Relaxed point defects in ScY4Si3 (I4/mcm)

Each is one defect in a periodic cell, named by the atoms that it adds and removes. Nearby atoms may have rearranged, and its site needn't be the most stable one. Unless it was free, the lattice is the bulk crystal's, which may come from another functional.

One Y vacancy (Sc8Si24Y31, net moment 11.8 μB), relaxed in r2SCAN:
63
Lattice="-7.2699 -7.2699 0 7.2699 -7.2699 0 0 0 14.2281" pbc="T T T"
Si 0.894 -4.55 0.044
Si -0.915 -2.741 0.044
Si 2.808 -8.097 0.064
Si -2.727 -6.362 0.097
Sc 3.448 -10.772 0.506
Sc 0.132 -7.457 0.506
Y -1.214 -12.119 2.019
Y 1.292 -2.343 2.013
Y -2.453 -8.59 2.051
Y 5.032 -8.43 2.065
Y -4.955 -6.088 2.051
Y 2.475 -5.872 2.065
Y -1.237 -4.872 2.093
Si -0.053 -7.199 3.524
Si -3.564 -3.688 3.524
Si 0.033 -14.497 3.678
Si -3.592 -10.872 3.678
Y 2.328 -8.577 4.888
Y -4.879 -8.514 5.048
Y 4.897 -6.008 5.039
Y 1.32 -12.169 5.11
Y -1.265 -9.584 5.11
Y -2.363 -5.998 5.124
Y 1.243 -4.921 5.073
Y -1.286 -2.391 5.073
Sc 3.633 -3.635 6.981
Sc 0 -0.002 6.981
Si -0.903 -11.808 7.085
Si 0.913 -9.992 7.084
Si -2.735 -8.176 7.129
Si 4.517 -8.173 7.069
Si -4.541 -6.37 7.129
Si 2.732 -6.388 7.069
Si -0.894 -4.529 7.133
Si 0.915 -2.72 7.099
Sc 3.626 -10.897 7.183
Sc 0.007 -7.278 7.183
Y 1.235 -12.222 9.14
Y -1.318 -9.67 9.14
Y 2.382 -8.523 9.142
Y 4.909 -5.996 9.132
Y 1.335 -4.874 9.135
Y -1.239 -2.3 9.135
Y -4.914 -8.549 9.156
Y -2.369 -6.004 9.166
Si 3.64 -10.894 10.484
Si 0.011 -7.265 10.484
Si 7.268 -7.269 10.827
Si 3.635 -3.637 10.827
Y -1.218 -12.123 12.161
Y 1.317 -9.588 12.221
Y 4.849 -8.64 12.227
Y -2.25 -8.45 12.218
Y 2.265 -6.055 12.227
Y -4.815 -5.885 12.218
Y 1.23 -2.405 12.175
Y -1.295 -4.929 12.277
Sc -3.618 -10.878 14.05
Sc -7.243 -7.252 14.05
Si 0.894 -11.803 14.209
Si -0.899 -10.011 14.209
Si -4.524 -8.159 14.197
Si 4.565 -6.34 14.188

One Sc vacancy (Sc7Si24Y32, net moment 11.4 μB), relaxed in r2SCAN:
63
Lattice="-7.2699 -7.2699 0 7.2699 -7.2699 0 0 0 14.2281" pbc="T T T"
Si 0.923 -11.698 0
Si -0.892 -10.014 0
Si -4.428 -8.192 0
Si 2.744 -8.161 0
Sc 0 -7.27 0
Si -2.744 -6.378 0
Si 4.428 -6.347 0
Si 0.892 -4.526 0
Sc -3.635 -3.635 0
Sc 3.635 -3.635 0
Si -0.923 -2.841 0
Y -1.24 -12.247 1.961
Y 1.278 -9.609 2.049
Y -2.34 -8.548 2.049
Y 4.978 -8.51 1.961
Y -4.978 -6.03 1.961
Y 2.34 -5.992 2.049
Y -1.278 -4.93 2.049
Y 1.24 -2.292 1.961
Si -3.635 -3.635 3.475
Si 3.635 -3.635 3.475
Si 0 -7.27 3.591
Si 0 0 3.717
Y 1.309 -12.165 5.067
Y -1.272 -9.639 5.08
Y -4.895 -8.579 5.067
Y 2.369 -8.542 5.08
Y -2.369 -5.998 5.08
Y 4.895 -5.961 5.067
Y 1.272 -4.901 5.08
Y -1.309 -2.374 5.067
Si -0.89 -11.808 7.114
Si 0.91 -10.004 7.114
Si -2.734 -8.18 7.114
Si 4.538 -8.16 7.114
Sc 0 -7.27 7.114
Si -4.538 -6.38 7.114
Si 2.734 -6.36 7.114
Si -0.91 -4.536 7.114
Sc -3.635 -3.635 7.114
Sc 3.635 -3.635 7.114
Si 0.89 -2.732 7.114
Sc 0 0 7.114
Y -1.272 -9.639 9.149
Y 2.369 -8.542 9.149
Y -2.369 -5.998 9.149
Y 1.272 -4.901 9.149
Y 1.309 -12.165 9.161
Y -4.895 -8.579 9.161
Y 4.895 -5.961 9.161
Y -1.309 -2.374 9.161
Si 0 0 10.511
Si 0 -7.27 10.637
Si -3.635 -3.635 10.753
Si 3.635 -3.635 10.753
Y 1.278 -9.609 12.179
Y -2.34 -8.548 12.179
Y 2.34 -5.992 12.179
Y -1.278 -4.93 12.179
Y -1.24 -12.247 12.267
Y 4.978 -8.51 12.267
Y -4.978 -6.03 12.267
Y 1.24 -2.292 12.267

One Si vacancy (Sc8Si23Y32, net moment 12.3 μB), relaxed in r2SCAN:
63
Lattice="-7.2699 -7.2699 0 7.2699 -7.2699 0 0 0 14.2281" pbc="T T T"
Si 0.914 -11.786 0
Si -0.882 -9.991 0
Si -4.541 -8.176 0
Sc -0.056 -7.26 0
Sc 7.255 -7.266 0
Si -2.738 -6.373 0
Si 4.609 -6.296 0
Si 0.907 -4.557 0
Sc -3.626 -3.691 0
Sc 3.638 -3.65 0
Si -0.922 -2.728 0
Y -2.36 -8.533 2.042
Y 4.866 -8.503 1.996
Y -4.898 -5.995 2.042
Y 2.402 -6.039 1.996
Y -1.29 -4.925 2.036
Y 1.27 -2.364 2.026
Y -1.253 -12.158 2.055
Y 1.258 -9.647 2.071
Si 3.624 -3.646 3.531
Si -0.011 -0.011 3.531
Si 0.003 -7.267 3.557
Si -3.632 -3.632 3.557
Y 1.265 -12.167 5.066
Y -1.262 -9.64 5.066
Y -4.923 -8.558 5.073
Y 2.358 -8.547 5.073
Y -2.355 -5.99 5.083
Y 4.911 -5.993 5.075
Y 1.267 -4.9 5.06
Y -1.265 -2.368 5.06
Si -0.908 -11.813 7.114
Si 0.907 -9.998 7.114
Si -2.74 -8.174 7.114
Si 4.536 -8.17 7.114
Sc -0.001 -7.269 7.114
Si -4.539 -6.375 7.114
Si 2.735 -6.369 7.114
Si -0.901 -4.536 7.114
Sc -3.634 -3.636 7.114
Sc 3.632 -3.634 7.114
Si 0.901 -2.734 7.114
Sc 0.001 -0.003 7.114
Y -2.355 -5.99 9.145
Y 1.265 -12.167 9.162
Y -1.262 -9.64 9.162
Y -4.923 -8.558 9.155
Y 2.358 -8.547 9.156
Y 4.911 -5.993 9.153
Y 1.267 -4.9 9.168
Y -1.265 -2.368 9.168
Si 0.003 -7.267 10.672
Si -3.632 -3.632 10.672
Si 3.624 -3.646 10.697
Si -0.011 -0.011 10.697
Y -1.253 -12.158 12.173
Y 1.258 -9.647 12.157
Y -2.36 -8.533 12.187
Y 4.866 -8.503 12.232
Y -4.898 -5.995 12.187
Y 2.402 -6.039 12.232
Y -1.29 -4.925 12.192
Y 1.27 -2.364 12.202
